Relaxed point defects in GeCd2TeSe3 (P1)

Each is one defect in a periodic cell, named by the atoms that it adds and removes. Nearby atoms may have rearranged, and its site needn't be the most stable one. Unless it was free, the lattice is the bulk crystal's, which may come from another functional.

One interstitial Cd atom (Cd15Ge7Se21Te7, charge +2), loosely relaxed in r2SCAN+rVV10:
50
Lattice="8.7115 3.0302 5.805 -2.8671 8.8335 5.8817 -0.0411 -5.7362 11.5089" pbc="T T T"
Te 1.616 1.112 1.661
Cd 0.09 2.896 3.163
Se 4.02 1.501 4.341
Se 1.8 4.477 4.387
Cd 0.048 0.049 5.817
Ge 2.871 2.94 5.867
Ge 8.636 3.047 5.869
Cd 0.212 5.86 6.006
Se 1.386 1.808 7.315
Se 7.206 1.876 7.326
Se 1.481 7.716 7.429
Te 4.501 4.101 7.5
Te -1.311 4.11 7.575
Cd 2.863 0.184 8.793
Cd 2.82 5.897 8.777
Se 1.114 -1.368 10.06
Se -1.146 1.576 10.067
Se 4.632 1.664 10.112
Se 1.115 4.465 10.202
Se 6.936 4.506 10.18
Se -1.091 7.502 10.178
Se 4.432 7.344 10.396
Cd 2.904 -2.77 11.499
Ge 0.006 0.12 11.533
Ge 5.747 0.14 11.561
Cd 2.949 3.086 11.627
Ge -0.009 5.988 11.661
Ge 5.843 5.909 11.751
Cd 2.829 9.041 11.827
Se 4.231 -1.005 12.996
Se -1.539 4.838 13.081
Te 7.355 1.246 13.239
Se 4.304 4.811 13.168
Te 1.544 1.22 13.271
Te 1.571 7.089 13.375
Cd 0.039 3.252 14.409
Cd 5.59 -2.571 14.609
Cd 5.781 3.132 14.554
Cd 5.829 9.087 14.669
Se 7.563 -1.255 15.788
Se 4.008 1.613 15.853
Se 1.76 4.605 15.902
Se 4.026 7.565 15.887
Se -1.488 1.75 16.089
Cd 5.72 0.101 17.216
Cd 5.949 6.247 17.195
Ge 2.823 3.034 17.329
Se 7.347 1.67 18.696
Te 4.294 4.587 18.809
Cd 5.934 3.068 20.391

One interstitial Cd atom (Cd15Ge7Se21Te7, charge +1, atomic moments summing to 0.7 μB), loosely relaxed in r2SCAN+rVV10:
50
Lattice="8.7115 3.0302 5.805 -2.8671 8.8335 5.8817 -0.0411 -5.7362 11.5089" pbc="T T T"
Te 1.61 1.122 1.68
Cd 0.118 2.915 3.143
Se 4.081 1.464 4.391
Se 1.869 4.453 4.383
Cd 0.057 0.066 5.754
Ge 8.562 3.032 5.838
Ge 2.906 2.916 5.872
Cd 0.257 5.825 5.965
Se 1.395 1.792 7.297
Se 1.458 7.715 7.427
Se 7.14 1.901 7.508
Te 4.489 4.124 7.517
Te -1.294 4.108 7.567
Cd 2.863 0.168 8.792
Cd 2.81 5.924 8.787
Se 1.103 -1.373 10.047
Se -1.157 1.578 10.066
Se 4.626 1.661 10.099
Se 1.125 4.455 10.206
Se 6.936 4.54 10.151
Se -1.065 7.478 10.169
Se 4.426 7.37 10.411
Cd 2.868 -2.786 11.525
Ge -0.002 0.112 11.526
Ge 5.757 0.134 11.538
Cd 2.959 3.072 11.621
Ge 5.849 5.925 11.74
Ge -0.01 5.967 11.669
Cd 2.893 9.071 11.935
Se 4.231 -0.997 12.961
Se -1.533 4.812 13.096
Te 1.56 1.206 13.243
Te 7.375 1.281 13.182
Se 4.314 4.808 13.153
Te 1.567 7.067 13.383
Cd 0.039 3.201 14.43
Cd 5.786 3.121 14.543
Cd 5.561 -2.536 14.64
Cd 5.833 9.081 14.651
Se 7.442 -1.113 15.727
Se 3.975 1.65 15.844
Se 1.736 4.619 15.904
Se 4.04 7.539 15.888
Se -1.39 1.658 16.065
Cd 5.669 0.124 17.204
Cd 5.939 6.228 17.221
Ge 2.797 3.057 17.337
Se 7.339 1.661 18.679
Te 4.269 4.591 18.839
Cd 5.965 3.073 20.392

One interstitial Ge atom (Cd14Ge8Se21Te7, charge +4), loosely relaxed in r2SCAN+rVV10:
50
Lattice="8.7115 3.0302 5.805 -2.8671 8.8335 5.8817 -0.0411 -5.7362 11.5089" pbc="T T T"
Cd -0.172 3.151 3.196
Se 1.804 4.482 4.304
Se 4.226 1.502 4.359
Cd -0.059 5.801 5.754
Cd -0.132 0.158 5.918
Ge 2.74 2.98 5.877
Se 1.381 1.776 7.345
Se 7.213 1.841 7.281
Te 4.522 4.033 7.388
Se 1.524 7.495 7.357
Te -1.286 4.028 7.506
Cd 2.905 0.155 8.803
Ge 0.109 8.808 8.833
Cd 3.039 5.821 8.983
Se 1.133 -1.39 10.041
Se -1.127 1.556 10.079
Se 4.715 1.62 10.076
Se 1.176 4.389 10.134
Se 6.929 4.449 10.105
Se 4.779 7.411 10.131
Se -1.235 7.39 10.256
Cd 3.109 -2.564 11.359
Ge -0.013 0.065 11.558
Ge 5.806 0.136 11.577
Cd 3.011 2.983 11.617
Ge 5.775 11.677 11.58
Ge 0.196 5.841 11.707
Ge 5.802 5.88 11.664
Cd 3.171 8.763 11.715
Te 1.395 -4.329 12.972
Se 4.303 -0.982 13.073
Se -1.454 4.843 13.058
Se 4.319 4.758 13.114
Te 1.571 1.189 13.248
Te 7.393 1.225 13.285
Te 1.675 7.1 13.367
Cd 5.923 -2.613 14.274
Cd 0.021 3.152 14.474
Cd 5.71 8.874 14.503
Cd 5.773 3.112 14.605
Se 7.593 -1.247 15.847
Se -1.712 1.582 15.813
Se 3.958 1.613 15.926
Se 1.777 4.617 15.874
Se 4.076 7.451 16.003
Cd 5.813 0.21 17.293
Ge 2.966 3.221 17.346
Cd 5.945 6.063 17.373
Se 7.192 1.918 18.786
Te 4.58 4.194 19.081

One interstitial Ge atom (Cd14Ge8Se21Te7, charge +2), loosely relaxed in r2SCAN+rVV10:
50
Lattice="8.7115 3.0302 5.805 -2.8671 8.8335 5.8817 -0.0411 -5.7362 11.5089" pbc="T T T"
Te 1.643 1.199 1.591
Cd -0.048 2.992 3.075
Se 1.821 4.442 4.245
Se 4.284 1.782 4.501
Cd -0.105 5.72 5.568
Ge 2.858 3.108 5.918
Cd -0.103 0.224 5.976
Se 1.58 7.291 6.936
Se 7.239 1.885 7.345
Se 1.437 1.873 7.352
Te -1.313 4.064 7.465
Te 4.538 4.174 7.533
Cd 2.896 0.194 8.799
Cd 2.943 6.003 8.904
Ge 0.448 8.506 9.055
Se 1.175 -1.389 10.063
Se -1.105 1.577 10.106
Se 4.71 1.634 10.094
Se 1.121 4.522 10.124
Se 6.928 4.496 10.139
Se 4.684 7.512 10.181
Se -1.496 7.301 10.355
Cd 3.089 -2.708 11.405
Ge 0.005 0.052 11.568
Ge 5.798 0.126 11.581
Cd 2.951 3.066 11.556
Ge 5.756 5.951 11.64
Ge -0.027 5.886 11.696
Cd 3.048 8.926 11.748
Ge 5.862 11.708 11.678
Se 4.32 -1.041 13.045
Se -1.495 4.727 13.136
Se 4.294 4.794 13.09
Te 1.614 1.207 13.208
Te 7.403 1.224 13.282
Te 1.563 7.12 13.293
Cd 5.961 -2.586 14.378
Cd 0.004 3.06 14.519
Cd 5.837 3.187 14.526
Cd 5.647 8.832 14.53
Se -1.822 1.56 15.786
Se 4.13 1.606 15.791
Se 1.78 4.562 15.803
Se 7.661 -1.226 15.921
Se 4.007 7.397 16.007
Ge 2.945 3.072 17.224
Cd 5.853 0.222 17.32
Cd 5.882 6.023 17.398
Se 7.241 1.92 18.837
Te 4.459 4.146 19.023

One interstitial Ge atom (Cd14Ge8Se21Te7, charge +3, atomic moments summing to 0.7 μB), loosely relaxed in r2SCAN+rVV10:
50
Lattice="8.7115 3.0302 5.805 -2.8671 8.8335 5.8817 -0.0411 -5.7362 11.5089" pbc="T T T"
Cd -0.142 3.113 3.156
Se 1.816 4.467 4.282
Se 4.269 1.636 4.445
Cd -0.062 5.774 5.694
Cd -0.114 0.185 5.945
Ge 2.805 3.025 5.889
Se 1.589 7.388 7.159
Se 1.412 1.819 7.346
Se 7.233 1.858 7.317
Te 4.536 4.095 7.448
Te -1.289 4.038 7.493
Cd 2.909 0.173 8.792
Ge 0.208 8.715 8.888
Cd 3.009 5.891 8.961
Se 1.144 -1.378 10.033
Se -1.121 1.575 10.089
Se 4.715 1.626 10.085
Se 1.156 4.444 10.138
Se 6.929 4.471 10.126
Se 4.74 7.457 10.163
Se -1.361 7.324 10.333
Cd 3.097 -2.622 11.352
Ge -0.011 0.064 11.553
Ge 5.805 0.13 11.576
Cd 2.988 3.013 11.597
Ge 5.801 11.698 11.615
Ge 0.094 5.855 11.712
Ge 5.784 5.913 11.661
Cd 3.118 8.836 11.741
Te 1.433 -4.364 12.991
Se 4.3 -1.008 13.045
Se -1.468 4.78 13.112
Se 4.311 4.771 13.108
Te 1.585 1.189 13.227
Te 7.401 1.22 13.283
Te 1.63 7.1 13.342
Cd 5.915 -2.612 14.305
Cd 0.02 3.102 14.506
Cd 5.694 8.851 14.523
Cd 5.809 3.143 14.57
Se -1.756 1.568 15.812
Se 1.788 4.582 15.847
Se 7.6 -1.25 15.854
Se 4.043 1.605 15.854
Se 4.048 7.423 16.005
Cd 5.836 0.211 17.298
Ge 2.968 3.142 17.296
Cd 5.917 6.047 17.395
Se 7.198 1.936 18.799
Te 4.527 4.171 19.06

One interstitial Ge atom (Cd14Ge8Se21Te7, charge +1, atomic moments summing to 0.6 μB), relaxed in r2SCAN+rVV10:
50
Lattice="8.7115 3.0302 5.805 -2.8671 8.8335 5.8817 -0.0411 -5.7362 11.5089" pbc="T T T"
Te 1.797 1.042 1.699
Cd 0.097 2.915 2.99
Se 1.809 4.474 4.278
Se 4.361 1.854 4.631
Cd -0.175 5.759 5.525
Cd -0.077 0.232 5.908
Ge 2.849 3.152 5.952
Se 1.527 7.29 6.935
Se 1.438 1.856 7.349
Se 7.218 1.877 7.362
Te -1.3 4.073 7.462
Te 4.517 4.228 7.569
Cd 2.889 0.173 8.805
Cd 2.892 6.043 8.927
Ge 0.695 8.516 9.227
Se 1.173 -1.405 10.081
Se -1.129 1.559 10.118
Se 4.697 1.646 10.073
Se 1.114 4.487 10.136
Se 6.962 4.531 10.099
Se 4.676 7.51 10.199
Se -1.378 7.342 10.32
Cd 3.023 -2.777 11.498
Ge 5.796 0.134 11.548
Ge -0.018 0.027 11.576
Cd 2.948 3.053 11.559
Ge 5.784 5.954 11.625
Ge 5.83 11.804 11.633
Ge -0.024 5.866 11.703
Cd 3.079 8.908 11.818
Se 4.296 -1.008 13.002
Se -1.514 4.72 13.13
Se 4.311 4.789 13.068
Te 1.586 1.212 13.205
Te 7.409 1.26 13.225
Te 1.556 7.091 13.313
Cd 5.895 -2.594 14.328
Cd 5.827 3.171 14.52
Cd 5.684 8.884 14.516
Cd -0.036 3.049 14.551
Se -1.881 1.545 15.71
Se 7.54 -1.165 15.775
Se 4.1 1.616 15.78
Se 1.744 4.573 15.815
Se 4.038 7.415 15.99
Ge 2.896 3.059 17.224
Cd 5.838 0.208 17.28
Cd 5.858 6.005 17.414
Se 7.263 1.85 18.843
Te 4.42 4.123 19.018

Se in place of one Cd atom (Cd13Ge7Se22Te7, charge +4), loosely relaxed in r2SCAN+rVV10:
49
Lattice="8.7115 3.0302 5.805 -2.8671 8.8335 5.8817 -0.0411 -5.7362 11.5089" pbc="T T T"
Cd -0.184 3.061 3.159
Se 1.743 4.497 4.286
Se 4.291 1.505 4.361
Cd -0.013 -0.02 5.725
Ge 2.862 3.029 5.784
Cd 0.204 5.891 6.012
Se 1.4 1.779 7.138
Se 7.249 1.796 7.385
Te 4.478 4.141 7.44
Se 1.488 7.76 7.428
Te -1.296 4.081 7.566
Cd 2.845 0.153 8.636
Cd 2.902 6.036 8.874
Se 1.043 -1.517 9.847
Se 4.658 1.69 9.885
Se -1.054 1.674 9.989
Se 1.166 4.478 10.141
Se 6.886 4.466 10.156
Se 4.74 7.432 10.217
Se -1.045 7.462 10.194
Ge -0.011 0.016 11.293
Cd 2.877 -2.742 11.392
Cd 3.102 3.206 11.418
Ge 5.638 0.269 11.483
Ge 0.054 5.935 11.666
Ge 5.821 5.932 11.712
Cd 3.142 8.772 11.832
Ge 5.89 11.626 11.772
Se 3.788 -0.672 12.946
Te 1.826 1.034 12.95
Te 1.4 -4.424 13.101
Se -1.385 4.676 13.121
Se 4.317 4.794 13.144
Te 7.314 1.168 13.21
Te 1.617 7.028 13.395
Cd 5.861 3.168 14.517
Se 5.813 -2.935 14.591
Cd 5.828 8.957 14.775
Cd -0.017 3.401 14.97
Se 7.39 -1.575 15.799
Se 4.014 1.633 15.764
Se -1.586 1.533 15.956
Se 1.981 4.667 16.071
Se 3.984 7.469 16.081
Cd 5.655 0.127 17.151
Ge 3.016 2.97 17.444
Cd 5.917 6.061 17.377
Se 7.019 2.027 18.597
Te 4.986 3.876 19.092

Se in place of one Cd atom (Cd13Ge7Se22Te7, charge +3, atomic moments summing to 0.6 μB), relaxed in r2SCAN+rVV10:
49
Lattice="8.7115 3.0302 5.805 -2.8671 8.8335 5.8817 -0.0411 -5.7362 11.5089" pbc="T T T"
Te 1.528 1.176 1.659
Cd -0.117 3.025 3.053
Se 4.041 1.347 4.285
Se 1.753 4.45 4.311
Cd -0.006 0.018 5.754
Ge 2.861 2.923 5.759
Cd 0.157 5.855 5.949
Ge -2.807 8.686 5.901
Se 1.373 1.792 7.215
Se 7.231 1.802 7.24
Te 4.507 4.073 7.373
Se 1.451 7.676 7.43
Te -1.321 4.066 7.554
Cd 2.847 0.117 8.624
Cd 2.955 5.966 8.801
Se 1.088 -1.545 9.902
Se 4.659 1.667 9.886
Se -1.055 1.6 10.128
Se 1.174 4.468 10.109
Se 6.924 4.468 10.138
Se 4.732 7.427 10.154
Se -1.084 7.45 10.193
Ge 0.006 -0.091 11.417
Cd 3.094 3.175 11.407
Cd 2.864 -2.775 11.497
Ge 5.649 0.257 11.488
Ge 0.071 5.935 11.632
Ge 5.82 5.936 11.66
Cd 3.046 8.822 11.676
Se 3.851 -0.692 13.007
Te 1.883 1.018 12.991
Se -1.384 4.705 13.084
Se 4.329 4.781 13.108
Te 7.3 1.205 13.215
Te 1.648 7.042 13.337
Cd 5.852 3.196 14.565
Se 5.917 -2.9 14.681
Cd 5.797 9.004 14.675
Cd -0.051 3.386 14.918
Se 7.621 -1.342 15.743
Se -1.612 1.54 15.909
Se 4.072 1.71 15.936
Se 1.901 4.686 16.037
Se 4.001 7.502 16.043
Cd 5.817 0.163 17.251
Cd 5.881 6.095 17.383
Ge 2.896 3.062 17.495
Se 7.161 1.964 18.741
Te 4.62 4.208 19.216

Se in place of one Ge atom (Cd14Ge6Se22Te7, charge +2), loosely relaxed in r2SCAN+rVV10:
49
Lattice="8.7115 3.0302 5.805 -2.8671 8.8335 5.8817 -0.0411 -5.7362 11.5089" pbc="T T T"
Te 1.699 0.995 1.837
Cd -0.024 2.949 3.023
Se 4.077 1.542 4.246
Se 1.77 4.436 4.331
Cd 0.319 0.179 5.714
Ge 2.943 2.974 5.799
Cd 0.136 5.858 5.901
Se -2.859 8.813 5.926
Se 1.509 1.848 7.341
Se 7.286 1.773 7.305
Te 4.629 4.136 7.367
Se 1.477 7.594 7.397
Te -1.289 4.053 7.526
Cd 2.962 0.146 8.772
Cd 3.01 5.941 8.815
Se 1.153 -1.34 10.046
Se -1.129 1.562 10.098
Se 4.766 1.601 10.124
Se 1.227 4.437 10.124
Se 4.788 7.423 10.146
Se 7.023 4.398 10.236
Se -1.1 7.345 10.191
Cd 2.792 -2.863 11.494
Cd 3.014 8.877 11.539
Ge 5.662 -0.055 11.563
Ge -0.034 0.051 11.582
Cd 2.971 3.01 11.593
Ge 0.089 5.878 11.651
Ge 5.836 5.916 11.674
Se 4.083 -1.071 12.975
Se -1.458 4.797 13.091
Se 4.323 4.762 13.09
Te 1.524 1.234 13.263
Te 7.225 1.162 13.33
Te 1.671 7.112 13.278
Cd 5.699 -2.631 14.315
Cd 0.011 3.179 14.567
Cd 5.693 3.206 14.703
Cd 5.802 8.892 14.719
Se 7.36 -0.666 15.157
Se 3.905 1.669 15.874
Se -1.704 1.609 15.971
Se 1.728 4.617 15.977
Se 4.057 7.372 16.008
Cd 5.787 0.295 17.15
Ge 2.838 3.096 17.443
Cd 5.918 6.025 17.443
Se 7.207 1.854 18.803
Te 4.482 4.229 19.096

Te in place of one Cd atom (Cd13Ge7Se21Te8, charge +4), relaxed in r2SCAN+rVV10:
49
Lattice="8.7115 3.0302 5.805 -2.8671 8.8335 5.8817 -0.0411 -5.7362 11.5089" pbc="T T T"
Te 1.482 1.255 1.626
Cd -0.169 3.054 3.105
Se 4.214 1.451 4.338
Se 1.738 4.488 4.294
Cd -0.011 -0.025 5.724
Ge 2.848 3.026 5.791
Cd 0.181 5.874 6.006
Ge -2.793 8.592 5.97
Se 1.393 1.774 7.15
Se 7.245 1.789 7.35
Te 4.49 4.121 7.428
Se 1.473 7.731 7.441
Te -1.299 4.061 7.568
Cd 2.856 0.149 8.632
Cd 2.919 6.015 8.862
Se 1.065 -1.507 9.862
Se 4.663 1.688 9.885
Se -1.074 1.635 10.041
Se 1.163 4.473 10.122
Se 6.91 4.456 10.143
Se -1.062 7.444 10.187
Se 4.76 7.419 10.189
Ge -0.023 -0.029 11.344
Cd 2.851 -2.742 11.426
Cd 3.101 3.21 11.401
Ge 5.632 0.275 11.492
Ge 0.064 5.933 11.652
Ge 5.836 5.918 11.693
Cd 3.15 8.765 11.787
Te 1.8 1.081 12.946
Se 3.764 -0.64 12.974
Se -1.368 4.682 13.118
Se 4.322 4.789 13.127
Te 7.309 1.171 13.22
Te 1.63 7.04 13.366
Te 5.8 -2.864 14.417
Cd 5.846 3.171 14.533
Cd 5.811 8.946 14.755
Cd 0.004 3.367 14.937
Se 7.507 -1.482 15.815
Se 4.026 1.656 15.827
Se -1.587 1.524 15.941
Se 1.951 4.681 16.075
Se 3.974 7.472 16.088
Cd 5.71 0.164 17.212
Cd 5.917 6.085 17.383
Ge 2.967 2.998 17.466
Se 7.102 1.977 18.66
Te 4.855 3.989 19.156

Te in place of one Cd atom (Cd13Ge7Se21Te8, charge +3, atomic moments summing to 0.6 μB), relaxed in r2SCAN+rVV10:
49
Lattice="8.7115 3.0302 5.805 -2.8671 8.8335 5.8817 -0.0411 -5.7362 11.5089" pbc="T T T"
Te 1.533 1.176 1.667
Cd -0.119 3.031 3.046
Se 4.007 1.324 4.294
Se 1.758 4.448 4.313
Cd 0.002 0.02 5.746
Ge 2.841 2.936 5.792
Cd 0.132 5.866 5.931
Ge -2.774 8.686 5.887
Se 1.368 1.785 7.234
Se 7.239 1.813 7.215
Te 4.514 4.056 7.398
Se 1.466 7.672 7.405
Te -1.327 4.07 7.539
Cd 2.842 0.125 8.676
Cd 2.944 5.955 8.8
Se 1.087 -1.477 9.998
Se 4.653 1.634 9.971
Se -1.096 1.612 10.104
Se 1.164 4.47 10.106
Se 6.93 4.463 10.126
Se 4.732 7.418 10.134
Se -1.082 7.447 10.188
Cd 2.891 -2.802 11.487
Ge -0.031 0.002 11.483
Ge 5.688 0.206 11.54
Cd 3.044 3.155 11.452
Ge 0.06 5.926 11.638
Ge 5.819 5.929 11.646
Cd 3.076 8.799 11.682
Se 3.955 -0.797 13.058
Te 1.735 1.148 13.068
Se -1.354 4.702 13.132
Se 4.326 4.791 13.099
Te 7.345 1.212 13.231
Te 1.63 7.066 13.334
Te 5.731 -2.746 14.519
Cd 5.838 3.189 14.55
Cd 0.125 3.158 14.71
Cd 5.791 9.014 14.66
Se 7.683 -1.261 15.796
Se -1.618 1.542 15.888
Se 4.079 1.661 15.901
Se 1.888 4.643 16.004
Se 4.022 7.494 16.036
Cd 5.825 0.176 17.291
Ge 2.904 3.03 17.439
Cd 5.922 6.145 17.374
Se 7.122 1.999 18.782
Te 4.633 4.189 19.156

Te in place of one Ge atom (Cd14Ge6Se21Te8, charge +2), loosely relaxed in r2SCAN+rVV10:
49
Lattice="8.7115 3.0302 5.805 -2.8671 8.8335 5.8817 -0.0411 -5.7362 11.5089" pbc="T T T"
Te 1.703 1.049 1.843
Cd -0.027 2.977 3.064
Se 4.108 1.551 4.268
Se 1.787 4.449 4.345
Cd 0.31 0.164 5.742
Ge 2.955 2.978 5.81
Te 8.593 3.062 5.784
Cd 0.133 5.864 5.905
Se 1.522 1.846 7.348
Se 7.185 1.677 7.395
Te 4.619 4.163 7.386
Se 1.455 7.616 7.4
Te -1.275 4.038 7.519
Cd 2.978 0.142 8.763
Cd 2.987 5.967 8.816
Se 1.167 -1.342 10.041
Se -1.119 1.556 10.095
Se 4.771 1.598 10.119
Se 1.222 4.437 10.118
Se 7.026 4.399 10.239
Se -1.094 7.361 10.184
Se 4.783 7.421 10.151
Cd 2.825 -2.833 11.495
Ge -0.021 0.045 11.577
Ge 5.681 -0.049 11.559
Cd 2.977 3.01 11.579
Ge 0.074 5.874 11.641
Cd 2.987 8.835 11.555
Ge 5.831 5.911 11.675
Se 4.115 -1.06 12.991
Se -1.47 4.785 13.079
Se 4.314 4.762 13.089
Te 1.55 1.223 13.25
Te 7.229 1.21 13.301
Te 1.656 7.071 13.288
Cd 5.723 -2.633 14.325
Cd 0.033 3.179 14.53
Cd 5.688 3.214 14.701
Cd 5.831 8.867 14.736
Se 7.378 -0.651 15.167
Se -1.674 1.559 15.879
Se 3.904 1.669 15.868
Se 1.728 4.614 15.972
Se 4.058 7.361 16.008
Cd 5.777 0.31 17.162
Ge 2.831 3.095 17.44
Cd 5.917 6.003 17.438
Se 7.219 1.857 18.803
Te 4.481 4.216 19.092

Cd in place of one Se atom (Cd15Ge7Se20Te7, charge +2), loosely relaxed in r2SCAN+rVV10:
49
Lattice="8.7115 3.0302 5.805 -2.8671 8.8335 5.8817 -0.0411 -5.7362 11.5089" pbc="T T T"
Te 1.595 1.027 1.633
Cd 0.047 2.872 3.05
Se 3.976 1.378 4.419
Se 1.783 4.426 4.363
Cd 0.111 0.09 5.82
Ge 2.867 2.94 5.85
Cd 0.083 5.892 5.864
Se 7.263 1.985 7.037
Se 1.393 1.824 7.364
Se 1.46 7.625 7.385
Te 4.507 4.047 7.523
Te -1.343 4.099 7.52
Cd 2.95 0.178 8.69
Cd 2.883 5.95 8.888
Cd -0.242 -3.648 9.365
Se 1.224 -1.411 10.15
Se -1.129 1.515 10.062
Se 4.683 1.59 10.153
Se 6.978 4.439 10.192
Se 1.104 4.462 10.181
Se -1.174 7.422 10.194
Se 4.703 7.419 10.157
Cd 2.967 -2.834 11.648
Ge -0.076 0.039 11.598
Ge 5.778 0.024 11.556
Cd 2.931 3.072 11.589
Ge 5.813 5.933 11.651
Ge -0.025 5.957 11.664
Cd 3.053 8.905 11.668
Se 4.31 -1.036 13.109
Se -1.41 4.537 13.078
Se 4.304 4.79 13.097
Te 1.622 1.137 13.181
Te 7.33 1.25 13.256
Te 1.613 7.063 13.322
Cd 5.436 -3.049 14.257
Cd 5.764 9.142 14.459
Cd 0.148 3 14.637
Cd 5.719 3.163 14.595
Se -1.675 1.559 15.86
Se 3.957 1.644 15.88
Se 1.78 4.632 15.946
Se 4.098 7.524 15.883
Ge -2.864 3.231 17.112
Cd 5.814 6.018 17.264
Ge 2.831 3.095 17.421
Cd 5.417 0.511 17.701
Se 7.252 1.884 18.918
Te 4.546 4.213 19.049

Cd in place of one Se atom (Cd15Ge7Se20Te7, charge -2), loosely relaxed in r2SCAN+rVV10:
49
Lattice="8.7115 3.0302 5.805 -2.8671 8.8335 5.8817 -0.0411 -5.7362 11.5089" pbc="T T T"
Te 1.732 1.118 1.76
Cd 0.006 2.979 2.917
Se 4.219 1.549 4.354
Se 1.792 4.396 4.363
Cd 0.169 0.041 5.557
Ge 2.939 2.901 5.829
Cd 0.195 5.775 5.997
Se 1.427 1.713 7.225
Se 7.346 1.824 7.305
Te 4.595 4.129 7.383
Se 1.49 7.625 7.402
Te -1.296 3.952 7.567
Cd 2.872 -0.02 8.615
Cd 3.113 6.056 8.78
Se 1.387 4.436 9.841
Se 4.613 1.533 9.985
Se 1.019 -1.419 10.117
Se 6.977 4.504 10.086
Se -0.997 7.426 10.072
Se -1.252 1.626 10.217
Se 4.791 7.519 10.193
Cd 2.901 3.01 11.427
Ge 5.773 0.12 11.492
Cd 2.907 -2.79 11.568
Ge -0.18 0.037 11.626
Ge -0.116 5.598 11.554
Ge 5.828 5.931 11.624
Cd 3.073 8.922 11.765
Se 4.248 -0.952 12.947
Se 4.268 4.751 12.981
Te 7.302 1.462 13.094
Te 1.47 1.257 13.192
Te 1.578 7.015 13.158
Se -1.796 4.667 13.658
Cd 5.703 3.251 14.595
Cd 5.907 9.018 14.625
Cd -0.084 3.03 14.75
Cd 5.691 -2.292 14.753
Cd 8.012 -0.841 15.472
Se 3.947 1.765 15.913
Se 1.731 4.624 15.933
Se 4.18 7.475 16.014
Se -1.603 1.368 16.088
Cd 5.749 -0.015 16.879
Ge -2.796 3.092 17.35
Ge 2.833 3.177 17.479
Cd 5.834 6.123 17.648
Se 7.05 1.715 18.677
Te 4.323 4.377 19.238

Cd in place of one Se atom (Cd15Ge7Se20Te7, charge -4), loosely relaxed in r2SCAN+rVV10:
49
Lattice="8.7115 3.0302 5.805 -2.8671 8.8335 5.8817 -0.0411 -5.7362 11.5089" pbc="T T T"
Te 1.702 1.141 1.675
Cd -0.056 2.99 2.815
Se 4.073 1.589 4.365
Se 1.665 4.367 4.404
Cd 0.173 0.053 5.569
Ge 2.858 2.921 5.874
Cd 0.31 5.873 6.167
Se 1.396 1.696 7.297
Se 7.328 1.815 7.272
Te 4.56 4.215 7.328
Se 1.602 7.734 7.435
Te -1.3 3.975 7.577
Cd 2.881 -0.037 8.673
Cd 3.061 6.087 8.813
Se 1.405 4.382 9.881
Se 4.648 1.549 9.974
Se -1.024 7.442 10.045
Se 1.007 -1.388 10.094
Se 6.987 4.512 10.085
Se -1.442 1.615 10.244
Se 4.806 7.542 10.18
Cd 3.009 -2.915 11.409
Ge 5.782 0.095 11.473
Cd 2.93 2.984 11.48
Ge -0.207 0.078 11.59
Ge -0.121 5.622 11.561
Ge 5.842 5.956 11.614
Cd 3.03 8.994 11.663
Se 4.159 -0.969 12.809
Se 4.303 4.758 12.978
Te 7.342 1.409 13.069
Te 1.607 7.074 13.115
Te 1.481 1.219 13.21
Se -1.665 4.712 13.738
Cd 5.636 3.116 14.573
Cd 5.871 9.016 14.628
Cd 5.476 -2.134 14.812
Cd 0.016 3.02 14.846
Cd 7.966 -1.006 15.427
Se 3.821 1.488 15.476
Se 1.888 4.499 15.957
Se -1.483 1.298 16.147
Se 4.229 7.439 16.061
Cd 5.736 0.067 16.728
Ge -2.79 3.015 17.277
Ge 3.32 3.064 17.486
Cd 5.799 6.092 17.856
Se 6.975 1.751 18.605
Te 4.278 4.741 19.709

Cd in place of one Te atom (Cd15Ge7Se21Te6, charge +2), relaxed in r2SCAN+rVV10:
49
Lattice="8.7115 3.0302 5.805 -2.8671 8.8335 5.8817 -0.0411 -5.7362 11.5089" pbc="T T T"
Cd -0.299 3.276 3.266
Se 4.035 1.523 4.142
Ge 2.834 2.914 5.725
Cd 0.021 5.839 5.691
Cd -0.072 0.102 5.839
Ge -2.584 8.79 6.153
Se 1.375 1.823 7.231
Se 7.211 1.851 7.23
Se 1.468 7.545 7.22
Te -1.339 4.077 7.441
Te 4.466 4.056 7.359
Cd -0.602 9.035 8.121
Cd 2.873 0.219 8.71
Cd 2.937 5.92 8.823
Se 1.188 -1.379 10.076
Se -1.12 1.593 10.083
Se 4.666 1.624 10.118
Se 1.127 4.478 10.082
Se 6.907 4.452 10.08
Se 4.692 7.433 10.091
Se -1.394 7.359 10.152
Cd 3.304 -2.407 11.246
Cd 3.032 8.975 11.534
Ge 0.015 0.106 11.56
Ge 5.795 0.163 11.633
Cd 2.926 3.072 11.566
Ge 0.028 5.949 11.583
Ge 5.751 5.929 11.618
Se -1.471 4.837 13.052
Se 4.279 4.801 13.085
Se 4.366 -1.009 13.163
Te 1.579 1.252 13.243
Te 1.599 7.191 13.198
Te 7.395 1.275 13.314
Cd -0.11 3.091 14.519
Cd 5.586 8.861 14.516
Cd 5.975 -2.6 14.588
Cd 5.771 3.187 14.572
Se 1.76 -1.294 15.72
Se -1.787 1.595 15.919
Se 4.046 1.639 15.897
Se 1.714 4.534 15.868
Se 7.785 -1.25 16.037
Se 3.969 7.43 16.039
Cd 5.877 0.157 17.268
Ge 2.925 3.137 17.359
Cd 5.896 6.086 17.387
Se 7.184 1.959 18.746
Te 4.504 4.244 19.072
